Relaxed crystal structures

CsAlS2 (P4222), relaxed in PBE:
{"group": "P4_222", "cell": {"a": 6.05, "c": 13.606}, "sites": [["Cs", "4o", 0.2666, 0.2666, 0.75], ["Al", "2a", 0, 0, 0], ["Al", "2d", 0.5, 0, 0], ["S", "8p", 0.2498, 0.1955, 0.0909]]}

Cs2SiS3 (C2/m), relaxed in PBE:
{"group": "C2/m", "cell": {"a": 14.019, "b": 7.267, "c": 10.228, "beta": 126.05}, "sites": [["Cs", "4i", 0.1973, 0, 0.8172], ["Cs", "4i", 0.5818, 0, 0.3625], ["Si", "4i", 0.1117, 0, 0.1714], ["S", "4i", 0.2792, 0, 0.2193], ["S", "4i", 0.109, 0, 0.3736], ["S", "4g", 0, 0.2238, 0]]}

Cs2Be3S4 (C222), relaxed in PBE:
{"group": "C222", "cell": {"a": 5.318, "b": 13.909, "c": 5.317}, "sites": [["Cs", "4k", 0.25, 0.25, 0.7466], ["Be", "2a", 0, 0, 0], ["Be", "2b", 0.5, 0, 0], ["Be", "2d", 0, 0, 0.5], ["S", "8l", 0.2382, 0.0804, 0.238]]}

Cs2Be3S4 (Ibam), relaxed in PBE:
{"group": "Ibam", "cell": {"a": 5.378, "b": 10.605, "c": 13.899}, "sites": [["Cs", "8j", 0.2378, 0.3774, 0], ["Be", "4a", 0, 0, 0.25], ["Be", "8g", 0, 0.2646, 0.25], ["S", "16k", 0.2226, 0.1335, 0.1694]]}

Cs2Si2S5 (I-42m), relaxed in PBE:
{"group": "I-42m", "cell": {"a": 11.116, "c": 9.704}, "sites": [["Cs", "8f", 0.2891, 0, 0], ["Si", "8i", 0.1137, 0.1137, 0.3721], ["S", "4e", 0, 0, 0.2404], ["S", "8g", 0.226, 0, 0.5], ["S", "8i", 0.2224, 0.2224, 0.2556]]}

CsAl3S5 (P21), relaxed in PBE:
{"group": "P2_1", "cell": {"a": 7.348, "b": 6.177, "c": 10.331, "beta": 99.85}, "sites": [["Cs", "2a", 0.0353, 0, 0.1378], ["Al", "2a", 0.5263, 0.4034, 0.1056], ["Al", "2a", 0.359, 0.442, 0.4248], ["Al", "2a", 0.853, 0.4457, 0.4205], ["S", "2a", 0.5253, 0.0391, 0.098], ["S", "2a", 0.1868, 0.0096, 0.7892], ["S", "2a", 0.7044, 0.011, 0.7845], ["S", "2a", 0.3635, 0.0627, 0.4565], ["S", "2a", 0.8674, 0.0673, 0.4618]]}
